Relaxed structures from a DFT study of a free-standing 0.95 nm diameter [110] nanowire of TaAs (I41md); 20 atoms per repeat

They can include metastable forms, forms that only their symmetry keeps from distorting, and reference structures, such as a clean host or a free molecule. Many lattices were held, and may come from another functional.

A wire (10 As and 10 Ta atoms), relaxed in PBEsol:
20
Lattice="4.8713 0 0 0 19.4 0 0 -9.7 16.8009" pbc="T F F"
As 4.771 4.99 4.648
Ta 2.354 4.895 5.152
As 1.223 2.451 5.401
As 3.586 7.375 5.378
Ta 3.634 2.858 6.351
Ta 1.196 6.973 6.396
Ta 3.703 6.035 7.695
Ta 1.217 3.537 7.841
As 2.328 1.026 8.344
As 2.567 8.597 8.321
As 1.377 5.896 8.731
As 3.582 3.738 8.768
Ta 4.824 1.553 9.121
Ta 0.057 8.032 9.08
Ta 2.286 2.533 10.614
Ta 0.033 4.856 10.627
Ta 2.575 7.134 10.607
As 4.759 2.217 11.599
As 0.122 7.465 11.589
As 2.467 4.839 11.747

A wire (10 As and 10 Ta atoms), relaxed in PBEsol:
20
Lattice="4.8713 0 0 0 19.4 0 0 -9.7 16.8009" pbc="T F F"
As 4.859 4.868 4.622
Ta 2.426 4.853 5.133
As 1.256 2.407 5.398
As 3.608 7.305 5.391
Ta 3.66 2.815 6.366
Ta 1.206 6.899 6.369
Ta 1.203 3.589 7.798
Ta 3.675 6.093 7.777
As 2.322 1.062 8.331
As 2.554 8.629 8.323
As 1.33 5.928 8.748
As 3.553 3.764 8.754
Ta 4.825 1.6 9.109
Ta 0.049 8.085 9.099
Ta 2.288 2.546 10.611
Ta 0.005 4.852 10.631
Ta 2.583 7.154 10.607
As 4.756 2.226 11.6
As 0.117 7.476 11.596
As 2.44 4.851 11.744

A wire (10 As and 10 Ta atoms), relaxed in r2SCAN:
20
Lattice="4.8713 0 0 0 19.4 0 0 -9.7 16.8009" pbc="T F F"
As 4.854 4.871 4.449
Ta 2.421 4.856 5.083
As 1.314 2.383 5.388
As 3.561 7.322 5.382
Ta 3.715 2.848 6.319
Ta 1.156 6.874 6.331
Ta 1.257 3.544 7.813
Ta 3.622 6.137 7.797
As 2.377 0.982 8.391
As 2.497 8.703 8.374
As 3.613 3.758 8.739
As 1.27 5.931 8.737
Ta 0.019 1.567 9.138
Ta 4.854 8.119 9.126
Ta 2.368 2.529 10.626
Ta 2.503 7.171 10.622
Ta 0.002 4.851 10.663
As 4.834 2.205 11.632
As 0.039 7.498 11.625
As 2.438 4.852 11.773
